Relaxed point defects in WSe2 (P63/mmc)

Each is one defect in a periodic cell, named by the atoms that it adds and removes. Nearby atoms may have rearranged, and its site needn't be the most stable one. Unless it was free, the lattice is the bulk crystal's, which may come from another functional.

Nb in place of one W atom (NbSe76W37, atomic moments summing to 0.9 μB), relaxed in r2SCAN+rVV10:
114
Lattice="-11.5492 -8.5731 0 -13.1991 5.7154 0 -6.5995 0 -13.1494" pbc="T T T"
Se -16.451 -7.641 -11.541
Se -24.733 -4.764 -11.524
Se -21.435 -4.763 -11.516
Se -14.85 -4.765 -11.515
Se -18.143 -4.712 -11.541
Se -26.375 -1.91 -11.522
Se -23.085 -1.904 -11.523
Se -19.796 -1.884 -11.522
Se -16.493 -1.886 -11.523
Se -13.202 -1.909 -11.524
Se -9.909 -1.913 -11.523
Se -24.749 0.949 -11.523
Se -11.558 0.948 -11.523
Se -8.285 0.931 -11.542
Se -21.446 0.964 -11.523
Se -18.145 0.965 -11.523
Se -14.843 0.955 -11.526
Se -19.794 3.821 -11.515
Se -16.48 3.804 -11.522
Nb -18.142 -6.665 -9.86
W -14.821 -6.677 -9.859
W -26.379 -3.814 -9.86
W -23.084 -3.809 -9.86
W -19.791 -3.782 -9.86
W -16.492 -3.783 -9.859
W -13.197 -3.811 -9.859
W -24.731 -0.953 -9.859
W -11.555 -0.956 -9.86
W -8.265 -0.96 -9.86
W -21.444 -0.936 -9.86
W -18.143 -0.935 -9.86
W -14.841 -0.942 -9.86
W -23.102 1.902 -9.86
W -19.794 1.916 -9.86
W -16.487 1.905 -9.86
W -13.199 1.906 -9.86
W -9.912 1.897 -9.86
W -18.123 4.755 -9.86
Se -16.452 -7.642 -8.178
Se -21.436 -4.764 -8.204
Se -14.85 -4.765 -8.203
Se -11.55 -4.766 -8.196
Se -18.144 -4.713 -8.178
Se -26.376 -1.91 -8.197
Se -23.085 -1.905 -8.197
Se -19.796 -1.884 -8.197
Se -16.493 -1.886 -8.197
Se -13.202 -1.909 -8.195
Se -9.91 -1.913 -8.197
Se -11.559 0.948 -8.197
Se -8.287 0.93 -8.178
Se -21.446 0.963 -8.197
Se -18.145 0.965 -8.197
Se -14.844 0.955 -8.194
Se -19.795 3.82 -8.204
Se -16.48 3.804 -8.197
Se -13.185 3.809 -8.196
Se -18.148 -6.667 -4.954
Se -14.848 -6.667 -4.951
Se -11.548 -6.666 -4.95
Se -23.097 -3.808 -4.951
Se -19.798 -3.809 -4.952
Se -16.498 -3.809 -4.952
Se -13.198 -3.809 -4.951
Se -9.898 -3.809 -4.951
Se -21.448 -0.951 -4.951
Se -18.148 -0.951 -4.952
Se -14.847 -0.951 -4.951
Se -11.548 -0.951 -4.951
Se -8.248 -0.951 -4.952
Se -4.949 -0.951 -4.952
Se -19.797 1.907 -4.952
Se -16.498 1.907 -4.951
Se -13.198 1.907 -4.951
Se -9.899 1.907 -4.952
Se -14.848 4.765 -4.951
W -13.199 -7.62 -3.286
W -21.45 -4.762 -3.287
W -18.149 -4.763 -3.288
W -14.849 -4.763 -3.287
W -11.549 -4.763 -3.286
W -8.249 -4.762 -3.287
W -23.099 -1.904 -3.286
W -19.799 -1.905 -3.287
W -16.499 -1.906 -3.287
W -13.199 -1.905 -3.286
W -9.899 -1.905 -3.287
W -6.6 -1.905 -3.287
W -18.149 0.953 -3.288
W -14.849 0.952 -3.287
W -11.55 0.953 -3.286
W -8.25 0.953 -3.288
W -4.95 0.953 -3.288
W -16.499 3.811 -3.287
W -13.2 3.811 -3.287
Se -14.849 -6.667 -1.622
Se -11.549 -6.667 -1.62
Se -23.099 -3.809 -1.622
Se -19.799 -3.809 -1.623
Se -16.499 -3.81 -1.622
Se -13.199 -3.81 -1.622
Se -9.898 -3.809 -1.622
Se -6.599 -3.81 -1.623
Se -21.448 -0.951 -1.622
Se -18.148 -0.952 -1.623
Se -14.849 -0.952 -1.623
Se -11.549 -0.952 -1.622
Se -8.249 -0.951 -1.623
Se -4.95 -0.951 -1.623
Se -16.499 1.906 -1.623
Se -13.199 1.906 -1.622
Se -9.899 1.906 -1.623
Se -6.6 1.906 -1.623
Se -14.849 4.764 -1.622

V in place of one W atom (Se76VW37, charge -1), relaxed in r2SCAN+rVV10:
114
Lattice="-11.5492 -8.5731 0 -13.1991 5.7154 0 -6.5995 0 -13.1494" pbc="T T T"
Se -16.528 -7.602 -11.497
Se -24.745 -4.763 -11.526
Se -21.445 -4.763 -11.527
Se -18.148 -4.795 -11.498
Se -14.851 -4.764 -11.527
Se -26.399 -1.906 -11.53
Se -23.096 -1.904 -11.526
Se -19.795 -1.904 -11.53
Se -16.501 -1.905 -11.531
Se -13.2 -1.904 -11.526
Se -9.9 -1.902 -11.53
Se -24.749 0.953 -11.527
Se -21.449 0.955 -11.527
Se -18.148 0.956 -11.526
Se -14.848 0.954 -11.527
Se -11.546 0.951 -11.531
Se -8.218 0.971 -11.497
Se -19.798 3.815 -11.527
Se -16.497 3.815 -11.53
V -18.149 -6.667 -9.864
W -14.84 -6.666 -9.864
W -26.395 -3.809 -9.864
W -23.095 -3.809 -9.864
W -19.801 -3.802 -9.864
W -16.494 -3.802 -9.864
W -13.199 -3.809 -9.863
W -24.747 -0.954 -9.863
W -14.852 -0.95 -9.864
W -11.549 -0.951 -9.863
W -8.252 -0.957 -9.864
W -21.444 -0.949 -9.863
W -18.146 -0.95 -9.864
W -23.1 1.91 -9.863
W -19.797 1.909 -9.864
W -16.494 1.911 -9.864
W -13.195 1.903 -9.864
W -9.905 1.907 -9.864
W -18.144 4.758 -9.864
Se -16.528 -7.602 -8.23
Se -21.445 -4.763 -8.2
Se -18.148 -4.795 -8.23
Se -14.851 -4.764 -8.2
Se -11.549 -4.763 -8.2
Se -26.399 -1.906 -8.197
Se -23.096 -1.904 -8.201
Se -19.794 -1.904 -8.197
Se -16.501 -1.905 -8.197
Se -13.2 -1.904 -8.201
Se -9.9 -1.901 -8.197
Se -21.448 0.955 -8.201
Se -18.147 0.956 -8.201
Se -14.848 0.954 -8.2
Se -11.545 0.952 -8.196
Se -8.217 0.971 -8.231
Se -19.798 3.815 -8.2
Se -16.497 3.815 -8.197
Se -13.196 3.81 -8.201
Se -18.149 -6.667 -4.955
Se -14.85 -6.667 -4.954
Se -11.549 -6.667 -4.953
Se -23.099 -3.809 -4.953
Se -19.799 -3.81 -4.955
Se -16.499 -3.81 -4.955
Se -13.199 -3.81 -4.953
Se -9.899 -3.81 -4.953
Se -21.449 -0.952 -4.953
Se -18.149 -0.952 -4.953
Se -14.849 -0.952 -4.953
Se -11.549 -0.952 -4.953
Se -8.249 -0.951 -4.955
Se -4.95 -0.95 -4.955
Se -19.799 1.906 -4.953
Se -16.499 1.907 -4.953
Se -13.199 1.906 -4.953
Se -9.899 1.906 -4.955
Se -14.849 4.764 -4.953
W -13.2 -7.62 -3.287
W -21.45 -4.763 -3.288
W -18.15 -4.763 -3.288
W -14.85 -4.763 -3.288
W -11.55 -4.763 -3.287
W -8.25 -4.763 -3.287
W -23.1 -1.905 -3.287
W -19.8 -1.906 -3.288
W -16.5 -1.906 -3.288
W -13.199 -1.906 -3.287
W -9.899 -1.906 -3.288
W -6.6 -1.905 -3.288
W -18.149 0.952 -3.288
W -14.849 0.952 -3.288
W -11.549 0.953 -3.288
W -8.25 0.953 -3.289
W -4.95 0.953 -3.288
W -16.5 3.811 -3.287
W -13.2 3.811 -3.287
Se -14.848 -6.667 -1.621
Se -11.549 -6.667 -1.62
Se -23.098 -3.808 -1.62
Se -19.799 -3.81 -1.622
Se -16.499 -3.81 -1.622
Se -13.198 -3.81 -1.621
Se -9.899 -3.81 -1.621
Se -6.599 -3.809 -1.622
Se -21.449 -0.952 -1.62
Se -18.149 -0.952 -1.622
Se -14.849 -0.952 -1.622
Se -11.548 -0.952 -1.622
Se -8.249 -0.951 -1.623
Se -4.95 -0.951 -1.622
Se -16.498 1.906 -1.622
Se -13.199 1.906 -1.622
Se -9.899 1.906 -1.622
Se -6.599 1.906 -1.622
Se -14.849 4.765 -1.62

V in place of one W atom (Se76VW37, atomic moments summing to 1 μB), relaxed in r2SCAN+rVV10:
114
Lattice="-11.5492 -8.5731 0 -13.1991 5.7154 0 -6.5995 0 -13.1494" pbc="T T T"
Se -16.517 -7.604 -11.487
Se -24.738 -4.762 -11.522
Se -21.438 -4.762 -11.522
Se -18.144 -4.786 -11.487
Se -14.849 -4.763 -11.521
Se -26.388 -1.907 -11.524
Se -23.091 -1.903 -11.522
Se -19.792 -1.894 -11.525
Se -16.497 -1.896 -11.525
Se -13.199 -1.905 -11.523
Se -9.901 -1.903 -11.525
Se -24.747 0.953 -11.522
Se -21.446 0.96 -11.522
Se -18.145 0.962 -11.522
Se -14.844 0.956 -11.524
Se -11.547 0.95 -11.525
Se -8.219 0.97 -11.487
Se -19.795 3.819 -11.522
Se -16.488 3.814 -11.525
V -18.145 -6.667 -9.86
W -14.83 -6.668 -9.859
W -26.387 -3.81 -9.86
W -23.084 -3.81 -9.86
W -19.795 -3.791 -9.86
W -16.491 -3.793 -9.859
W -13.199 -3.81 -9.859
W -24.739 -0.951 -9.859
W -11.549 -0.951 -9.86
W -8.255 -0.957 -9.861
W -21.443 -0.943 -9.86
W -18.142 -0.942 -9.86
W -14.845 -0.946 -9.86
W -23.097 1.908 -9.86
W -19.794 1.918 -9.86
W -16.491 1.911 -9.86
W -13.193 1.907 -9.86
W -9.906 1.905 -9.861
W -18.135 4.758 -9.86
Se -16.518 -7.603 -8.233
Se -21.438 -4.763 -8.198
Se -18.145 -4.786 -8.233
Se -14.849 -4.763 -8.198
Se -11.547 -4.762 -8.197
Se -26.389 -1.907 -8.195
Se -23.09 -1.904 -8.198
Se -19.792 -1.895 -8.195
Se -16.497 -1.896 -8.195
Se -13.199 -1.905 -8.196
Se -9.902 -1.903 -8.195
Se -21.445 0.96 -8.198
Se -18.145 0.962 -8.198
Se -14.844 0.956 -8.196
Se -11.548 0.95 -8.195
Se -8.22 0.97 -8.234
Se -19.795 3.819 -8.198
Se -16.489 3.814 -8.196
Se -13.189 3.81 -8.198
Se -18.148 -6.667 -4.953
Se -14.849 -6.667 -4.953
Se -11.549 -6.666 -4.952
Se -23.098 -3.809 -4.951
Se -19.797 -3.81 -4.953
Se -16.499 -3.81 -4.953
Se -13.199 -3.809 -4.951
Se -9.898 -3.809 -4.951
Se -21.448 -0.951 -4.951
Se -18.148 -0.952 -4.952
Se -14.848 -0.952 -4.951
Se -11.548 -0.951 -4.951
Se -8.248 -0.95 -4.953
Se -4.949 -0.95 -4.953
Se -19.798 1.907 -4.952
Se -16.498 1.907 -4.952
Se -13.198 1.907 -4.951
Se -9.898 1.906 -4.953
Se -14.848 4.765 -4.951
W -13.199 -7.619 -3.287
W -21.449 -4.762 -3.287
W -18.149 -4.763 -3.287
W -14.849 -4.763 -3.287
W -11.549 -4.763 -3.286
W -8.25 -4.763 -3.287
W -23.099 -1.904 -3.287
W -19.8 -1.905 -3.287
W -16.499 -1.906 -3.287
W -13.199 -1.906 -3.286
W -9.899 -1.905 -3.287
W -6.6 -1.905 -3.288
W -18.149 0.953 -3.288
W -14.849 0.952 -3.287
W -11.549 0.953 -3.286
W -8.25 0.953 -3.287
W -4.95 0.953 -3.287
W -16.499 3.811 -3.287
W -13.2 3.811 -3.286
Se -14.848 -6.667 -1.621
Se -11.549 -6.667 -1.621
Se -23.098 -3.808 -1.621
Se -19.799 -3.809 -1.622
Se -16.499 -3.81 -1.622
Se -13.198 -3.81 -1.621
Se -9.899 -3.81 -1.621
Se -6.599 -3.809 -1.623
Se -21.449 -0.952 -1.621
Se -18.149 -0.952 -1.623
Se -14.849 -0.952 -1.622
Se -11.549 -0.952 -1.622
Se -8.249 -0.951 -1.623
Se -4.95 -0.951 -1.622
Se -16.499 1.906 -1.623
Se -13.199 1.907 -1.622
Se -9.899 1.907 -1.622
Se -6.599 1.906 -1.622
Se -14.849 4.766 -1.621

C in place of one Se atom (CSe75W38), loosely relaxed in r2SCAN+rVV10:
114
Lattice="-11.5492 -8.5731 0 -13.1991 5.7154 0 -6.5995 0 -13.1494" pbc="T T T"
Se -16.497 -7.621 -11.533
Se -24.748 -4.762 -11.524
Se -21.448 -4.761 -11.527
Se -18.148 -4.762 -11.531
Se -14.849 -4.763 -11.529
Se -26.398 -1.906 -11.53
Se -23.098 -1.906 -11.528
Se -19.798 -1.906 -11.528
Se -16.499 -1.906 -11.528
Se -13.199 -1.905 -11.527
Se -9.9 -1.905 -11.53
Se -24.748 0.953 -11.53
Se -21.448 0.951 -11.531
Se -18.148 0.953 -11.529
Se -14.852 0.951 -11.523
Se -11.546 0.952 -11.524
Se -8.252 0.952 -11.531
Se -19.8 3.81 -11.53
Se -16.5 3.811 -11.528
W -18.148 -6.668 -9.871
W -14.85 -6.668 -9.864
W -26.398 -3.809 -9.861
W -23.097 -3.81 -9.86
W -19.796 -3.81 -9.862
W -16.5 -3.812 -9.862
W -13.199 -3.81 -9.863
W -24.748 -0.951 -9.864
W -21.448 -0.952 -9.864
W -18.148 -0.951 -9.863
W -14.85 -0.953 -9.861
W -11.548 -0.952 -9.862
W -8.249 -0.95 -9.864
W -23.096 1.907 -9.865
W -19.798 1.906 -9.864
W -16.499 1.907 -9.861
W -13.198 1.905 -9.862
W -9.895 1.907 -9.86
W -18.149 4.765 -9.863
Se -16.504 -7.618 -8.199
Se -21.447 -4.762 -8.195
Se -18.149 -4.771 -8.198
Se -14.85 -4.765 -8.198
Se -11.548 -4.762 -8.2
Se -26.399 -1.904 -8.199
Se -23.099 -1.904 -8.198
Se -19.799 -1.906 -8.199
Se -16.501 -1.908 -8.197
Se -13.199 -1.906 -8.198
Se -9.897 -1.904 -8.199
Se -21.448 0.952 -8.2
Se -18.149 0.953 -8.198
Se -14.85 0.952 -8.197
Se -11.547 0.952 -8.197
Se -8.243 0.955 -8.197
Se -19.799 3.811 -8.198
Se -16.5 3.812 -8.198
Se -13.2 3.809 -8.197
Se -14.903 -6.663 -4.951
Se -11.559 -6.663 -4.979
Se -19.776 -3.859 -4.951
Se -16.521 -3.862 -4.954
Se -23.104 -3.81 -4.979
Se -13.196 -3.808 -4.98
Se -9.89 -3.806 -4.98
Se -21.448 -0.965 -4.978
Se -18.147 -0.973 -4.974
Se -14.847 -0.96 -4.982
Se -11.531 -0.944 -4.974
Se -8.218 -0.912 -4.953
Se -4.981 -0.911 -4.953
Se -19.796 1.898 -4.978
Se -16.506 1.907 -4.98
Se -13.195 1.91 -4.981
Se -9.85 1.911 -4.953
Se -14.867 4.772 -4.973
C -6.605 1.901 -4.13
W -13.209 -7.611 -3.309
W -21.46 -4.758 -3.301
W -18.15 -4.833 -3.259
W -14.839 -4.758 -3.301
W -11.548 -4.758 -3.315
W -8.246 -4.77 -3.315
W -23.106 -1.907 -3.315
W -19.805 -1.921 -3.309
W -16.493 -1.919 -3.311
W -13.191 -1.904 -3.316
W -9.886 -1.907 -3.308
W -6.599 -1.919 -3.302
W -18.15 0.94 -3.315
W -14.849 0.951 -3.321
W -11.545 0.963 -3.31
W -8.184 0.99 -3.265
W -5.012 0.986 -3.26
W -16.514 3.809 -3.31
W -13.208 3.815 -3.315
Se -18.147 -0.966 -1.653
Se -14.842 -0.951 -1.654
Se -11.539 -0.947 -1.653
Se -16.499 1.898 -1.653
Se -13.204 1.909 -1.653
Se -14.859 4.767 -1.653
Se -14.84 -6.659 -1.635
Se -11.551 -6.661 -1.649
Se -23.114 -3.803 -1.642
Se -19.811 -3.807 -1.634
Se -16.484 -3.805 -1.635
Se -13.185 -3.8 -1.642
Se -9.892 -3.814 -1.65
Se -6.597 -3.829 -1.643
Se -21.453 -0.958 -1.65
Se -8.246 -0.964 -1.638
Se -4.952 -0.967 -1.635
Se -9.908 1.913 -1.638
Se -6.599 1.906 -1.466

C in place of one Se atom (CSe75W38, charge -1, atomic moments summing to 0.7 μB), loosely relaxed in r2SCAN+rVV10:
114
Lattice="-11.5492 -8.5731 0 -13.1991 5.7154 0 -6.5995 0 -13.1494" pbc="T T T"
Se -16.498 -7.622 -11.532
Se -24.749 -4.762 -11.524
Se -21.448 -4.763 -11.527
Se -18.149 -4.763 -11.53
Se -14.85 -4.763 -11.528
Se -26.398 -1.906 -11.528
Se -23.099 -1.907 -11.527
Se -19.798 -1.907 -11.528
Se -16.499 -1.906 -11.528
Se -13.2 -1.904 -11.527
Se -9.9 -1.904 -11.528
Se -24.748 0.953 -11.528
Se -21.448 0.951 -11.53
Se -18.148 0.953 -11.529
Se -14.852 0.95 -11.524
Se -11.546 0.952 -11.524
Se -8.253 0.952 -11.53
Se -19.8 3.81 -11.529
Se -16.499 3.81 -11.527
W -18.148 -6.668 -9.869
W -14.85 -6.668 -9.862
W -26.398 -3.809 -9.86
W -23.097 -3.81 -9.859
W -19.796 -3.811 -9.861
W -16.5 -3.811 -9.861
W -13.199 -3.809 -9.862
W -24.748 -0.951 -9.863
W -21.447 -0.952 -9.863
W -18.148 -0.951 -9.863
W -14.85 -0.954 -9.86
W -11.549 -0.953 -9.86
W -8.248 -0.95 -9.862
W -23.096 1.907 -9.864
W -19.798 1.906 -9.863
W -16.499 1.907 -9.86
W -13.198 1.904 -9.862
W -9.896 1.907 -9.859
W -18.149 4.765 -9.863
Se -16.504 -7.619 -8.196
Se -21.446 -4.762 -8.194
Se -18.149 -4.771 -8.195
Se -14.85 -4.764 -8.197
Se -11.549 -4.761 -8.198
Se -26.399 -1.904 -8.196
Se -23.099 -1.904 -8.197
Se -19.798 -1.906 -8.198
Se -16.502 -1.908 -8.196
Se -13.2 -1.906 -8.195
Se -9.897 -1.904 -8.197
Se -21.448 0.952 -8.198
Se -18.149 0.953 -8.197
Se -14.85 0.952 -8.196
Se -11.547 0.952 -8.196
Se -8.242 0.956 -8.194
Se -19.799 3.812 -8.197
Se -16.5 3.812 -8.196
Se -13.2 3.808 -8.196
Se -14.908 -6.671 -4.957
Se -11.559 -6.664 -4.977
Se -19.763 -3.859 -4.954
Se -16.532 -3.861 -4.958
Se -23.093 -3.813 -4.976
Se -13.204 -3.813 -4.978
Se -9.891 -3.802 -4.978
Se -21.446 -0.963 -4.977
Se -18.149 -0.963 -4.974
Se -14.852 -0.96 -4.983
Se -11.538 -0.948 -4.974
Se -8.223 -0.898 -4.957
Se -4.976 -0.899 -4.957
Se -19.799 1.912 -4.976
Se -16.505 1.913 -4.98
Se -13.19 1.908 -4.98
Se -9.839 1.902 -4.955
Se -14.859 4.77 -4.974
C -6.598 1.901 -4.236
W -13.205 -7.619 -3.309
W -18.148 -4.865 -3.265
W -21.447 -4.764 -3.302
W -14.85 -4.762 -3.303
W -11.55 -4.757 -3.315
W -8.246 -4.765 -3.315
W -23.104 -1.908 -3.315
W -19.798 -1.911 -3.309
W -16.501 -1.911 -3.312
W -13.198 -1.908 -3.316
W -9.895 -1.902 -3.309
W -6.6 -1.903 -3.303
W -18.152 0.952 -3.315
W -14.85 0.952 -3.321
W -11.545 0.953 -3.311
W -8.152 1.008 -3.269
W -5.045 1.007 -3.271
W -16.503 3.815 -3.31
W -13.198 3.813 -3.314
Se -11.552 -6.661 -1.65
Se -21.451 -0.956 -1.65
Se -18.148 -0.956 -1.653
Se -14.847 -0.951 -1.654
Se -11.546 -0.95 -1.652
Se -16.499 1.905 -1.653
Se -13.199 1.907 -1.653
Se -14.851 4.765 -1.651
Se -14.851 -6.665 -1.641
Se -23.102 -3.806 -1.645
Se -19.798 -3.81 -1.638
Se -16.496 -3.808 -1.64
Se -13.194 -3.805 -1.645
Se -9.893 -3.809 -1.649
Se -6.598 -3.814 -1.646
Se -8.248 -0.949 -1.641
Se -4.95 -0.948 -1.641
Se -9.896 1.906 -1.642
Se -6.598 1.908 -1.453

Sb in place of one Se atom (SbSe35W18, charge +1), relaxed in r2SCAN+rVV10:
54
Lattice="9.8993 0 0 4.9497 8.5731 0 0 0 13.1494" pbc="T T T"
Se 1.659 0.954 1.665
Se 4.959 0.955 1.668
Se 8.257 0.954 1.667
Se 3.309 3.812 1.669
Se 6.607 3.81 1.668
Se 9.908 3.814 1.662
Se 4.958 6.668 1.668
Se 8.258 6.67 1.668
Se 11.557 6.67 1.669
W 3.304 1.903 3.333
W 6.601 1.903 3.334
W 9.903 1.906 3.327
W 4.953 4.761 3.334
W 8.252 4.76 3.33
W 11.551 4.762 3.333
W 6.601 7.619 3.331
W 9.901 7.621 3.334
W 13.201 7.618 3.334
Se 1.654 0.959 4.982
Se 4.957 0.958 4.99
Se 8.264 0.962 4.984
Se 3.309 3.817 4.986
Se 6.608 3.816 4.988
Se 9.905 3.812 4.981
Se 4.958 6.674 4.988
Se 8.257 6.674 4.987
Se 11.556 6.675 4.988
Sb 9.897 1.896 7.902
Se 3.303 1.893 8.165
Se 6.58 1.888 8.164
Se 4.942 4.749 8.177
Se 8.233 4.758 8.179
Se 11.55 4.757 8.171
Se 6.595 7.597 8.177
Se 9.892 7.609 8.187
Se 13.183 7.6 8.165
W 1.673 0.937 9.815
W 8.241 0.943 9.807
W 4.948 0.957 9.834
W 3.302 3.8 9.823
W 6.593 3.79 9.821
W 9.902 3.84 9.821
W 4.937 6.666 9.819
W 8.251 6.664 9.835
W 11.554 6.661 9.833
Se 9.897 1.9 11.438
Se 3.295 1.901 11.496
Se 6.597 1.901 11.491
Se 4.941 4.755 11.476
Se 8.232 4.754 11.49
Se 11.554 4.755 11.494
Se 6.587 7.606 11.487
Se 9.894 7.614 11.494
Se 13.2 7.613 11.49

Sb in place of one Se atom (SbSe75W38, charge -1), relaxed in r2SCAN+rVV10:
114
Lattice="-11.5492 -8.5731 0 -13.1991 5.7154 0 -6.5995 0 -13.1494" pbc="T T T"
Se -16.501 -7.622 -11.53
Se -24.749 -4.765 -11.53
Se -21.451 -4.764 -11.532
Se -18.15 -4.766 -11.53
Se -14.848 -4.763 -11.531
Se -26.397 -1.907 -11.53
Se -23.099 -1.906 -11.528
Se -19.8 -1.905 -11.53
Se -16.5 -1.904 -11.53
Se -13.2 -1.906 -11.528
Se -9.902 -1.908 -11.53
Se -24.749 0.951 -11.528
Se -21.45 0.951 -11.527
Se -18.149 0.951 -11.528
Se -14.849 0.951 -11.529
Se -11.552 0.951 -11.531
Se -8.249 0.951 -11.53
Se -19.8 3.807 -11.531
Se -16.498 3.807 -11.531
W -18.149 -6.669 -9.86
W -14.846 -6.667 -9.868
W -26.398 -3.811 -9.864
W -23.099 -3.81 -9.864
W -19.801 -3.809 -9.868
W -16.497 -3.809 -9.868
W -13.198 -3.81 -9.863
W -24.748 -0.953 -9.862
W -21.449 -0.953 -9.862
W -18.149 -0.953 -9.863
W -14.849 -0.952 -9.863
W -11.549 -0.952 -9.863
W -8.25 -0.955 -9.867
W -23.099 1.904 -9.862
W -19.798 1.904 -9.863
W -16.498 1.904 -9.863
W -13.199 1.905 -9.863
W -9.901 1.905 -9.868
W -18.148 4.759 -9.868
Se -16.493 -7.626 -8.204
Se -21.449 -4.764 -8.199
Se -18.149 -4.757 -8.203
Se -14.85 -4.764 -8.198
Se -11.55 -4.764 -8.196
Se -26.4 -1.906 -8.198
Se -23.099 -1.907 -8.196
Se -19.799 -1.908 -8.197
Se -16.499 -1.907 -8.197
Se -13.199 -1.906 -8.197
Se -9.9 -1.906 -8.197
Se -8.256 0.948 -8.203
Se -21.449 0.951 -8.196
Se -18.149 0.951 -8.196
Se -14.849 0.951 -8.196
Se -11.549 0.952 -8.198
Se -19.799 3.809 -8.198
Se -16.5 3.809 -8.198
Se -13.2 3.81 -8.197
Sb -18.148 -6.667 -5.212
Se -14.845 -6.667 -4.937
Se -11.551 -6.666 -4.939
Se -23.105 -3.807 -4.938
Se -19.803 -3.808 -4.937
Se -16.496 -3.807 -4.936
Se -13.193 -3.806 -4.938
Se -9.896 -3.81 -4.938
Se -21.449 -0.956 -4.938
Se -18.148 -0.959 -4.933
Se -14.846 -0.953 -4.936
Se -8.251 -0.958 -4.936
Se -4.949 -0.96 -4.936
Se -11.545 -0.949 -4.934
Se -19.799 1.898 -4.937
Se -16.5 1.903 -4.936
Se -13.2 1.908 -4.936
Se -9.905 1.907 -4.935
Se -14.855 4.765 -4.934
W -13.195 -7.619 -3.268
W -21.46 -4.758 -3.273
W -14.839 -4.757 -3.274
W -11.546 -4.762 -3.273
W -8.251 -4.769 -3.273
W -18.149 -4.744 -3.272
W -23.103 -1.903 -3.273
W -19.804 -1.904 -3.268
W -16.493 -1.902 -3.267
W -13.195 -1.903 -3.272
W -9.901 -1.912 -3.268
W -6.601 -1.918 -3.273
W -18.149 0.945 -3.272
W -8.27 0.939 -3.27
W -4.933 0.94 -3.272
W -14.85 0.951 -3.272
W -11.557 0.954 -3.267
W -16.499 3.802 -3.267
W -13.205 3.813 -3.272
Se -14.843 -6.659 -1.607
Se -11.548 -6.664 -1.607
Se -23.104 -3.807 -1.608
Se -19.81 -3.81 -1.606
Se -16.488 -3.809 -1.606
Se -13.194 -3.808 -1.608
Se -9.897 -3.813 -1.606
Se -6.6 -3.817 -1.608
Se -21.452 -0.954 -1.606
Se -18.148 -0.956 -1.606
Se -14.843 -0.951 -1.606
Se -11.547 -0.951 -1.606
Se -8.246 -0.964 -1.604
Se -4.954 -0.964 -1.605
Se -16.5 1.9 -1.607
Se -13.203 1.909 -1.607
Se -9.907 1.914 -1.605
Se -6.6 1.904 -1.644
Se -14.852 4.765 -1.606

Sb in place of one Se atom (SbSe75W38, atomic moments summing to 0.9 μB), loosely relaxed in r2SCAN+rVV10:
114
Lattice="-11.5492 -8.5731 0 -13.1991 5.7154 0 -6.5995 0 -13.1494" pbc="T T T"
Se -16.499 -7.62 -11.528
Se -24.748 -4.763 -11.528
Se -21.45 -4.762 -11.528
Se -18.149 -4.763 -11.528
Se -14.847 -4.761 -11.529
Se -26.396 -1.905 -11.528
Se -23.098 -1.904 -11.526
Se -19.799 -1.903 -11.527
Se -16.499 -1.902 -11.528
Se -13.199 -1.903 -11.527
Se -9.9 -1.905 -11.527
Se -24.748 0.953 -11.526
Se -21.449 0.953 -11.525
Se -18.149 0.953 -11.526
Se -14.848 0.954 -11.528
Se -11.55 0.954 -11.528
Se -8.248 0.953 -11.528
Se -19.799 3.81 -11.528
Se -16.497 3.81 -11.528
W -18.148 -6.666 -9.859
W -14.846 -6.665 -9.865
W -26.397 -3.809 -9.862
W -23.099 -3.809 -9.862
W -19.8 -3.807 -9.865
W -16.496 -3.807 -9.865
W -13.198 -3.808 -9.862
W -24.747 -0.951 -9.861
W -21.448 -0.951 -9.861
W -18.149 -0.951 -9.861
W -14.849 -0.95 -9.862
W -11.549 -0.951 -9.862
W -8.249 -0.952 -9.864
W -23.099 1.907 -9.861
W -19.798 1.906 -9.861
W -16.498 1.906 -9.862
W -13.199 1.907 -9.862
W -9.9 1.907 -9.865
W -18.148 4.762 -9.865
Se -16.495 -7.623 -8.204
Se -21.45 -4.762 -8.199
Se -18.149 -4.757 -8.203
Se -14.85 -4.762 -8.199
Se -11.551 -4.762 -8.197
Se -26.399 -1.905 -8.198
Se -23.1 -1.906 -8.197
Se -19.8 -1.905 -8.197
Se -16.5 -1.905 -8.198
Se -13.2 -1.905 -8.197
Se -9.901 -1.905 -8.198
Se -21.45 0.953 -8.197
Se -18.15 0.952 -8.197
Se -14.85 0.952 -8.197
Se -11.551 0.953 -8.198
Se -8.253 0.951 -8.202
Se -19.799 3.81 -8.199
Se -16.5 3.81 -8.199
Se -13.2 3.81 -8.197
Sb -18.147 -6.667 -5.211
Se -14.841 -6.667 -4.941
Se -11.55 -6.665 -4.94
Se -23.107 -3.805 -4.94
Se -19.807 -3.803 -4.941
Se -16.493 -3.804 -4.94
Se -13.191 -3.805 -4.94
Se -9.896 -3.811 -4.94
Se -21.45 -0.955 -4.939
Se -18.148 -0.959 -4.936
Se -14.845 -0.952 -4.938
Se -8.251 -0.963 -4.939
Se -4.947 -0.967 -4.941
Se -11.545 -0.949 -4.935
Se -19.798 1.893 -4.939
Se -16.499 1.9 -4.938
Se -13.201 1.908 -4.937
Se -9.909 1.908 -4.938
Se -14.855 4.765 -4.936
W -13.196 -7.619 -3.273
W -21.463 -4.757 -3.28
W -14.839 -4.759 -3.283
W -11.546 -4.763 -3.277
W -8.252 -4.768 -3.276
W -18.152 -4.746 -3.285
W -23.103 -1.903 -3.277
W -19.805 -1.904 -3.272
W -16.493 -1.904 -3.272
W -13.195 -1.903 -3.275
W -9.902 -1.913 -3.272
W -6.601 -1.923 -3.279
W -18.149 0.942 -3.276
W -8.275 0.935 -3.279
W -4.936 0.936 -3.285
W -14.849 0.951 -3.275
W -11.558 0.953 -3.271
W -16.499 3.799 -3.272
W -13.208 3.813 -3.276
Se -6.602 1.903 -1.658
Se -14.847 -6.661 -1.618
Se -11.55 -6.665 -1.612
Se -23.106 -3.808 -1.614
Se -19.81 -3.812 -1.615
Se -16.491 -3.812 -1.618
Se -13.196 -3.809 -1.615
Se -9.898 -3.814 -1.61
Se -6.6 -3.819 -1.613
Se -21.453 -0.954 -1.612
Se -18.149 -0.958 -1.611
Se -14.844 -0.952 -1.612
Se -11.547 -0.952 -1.611
Se -8.246 -0.966 -1.612
Se -4.956 -0.965 -1.614
Se -16.5 1.898 -1.612
Se -13.204 1.909 -1.611
Se -9.908 1.914 -1.613
Se -14.854 4.764 -1.612
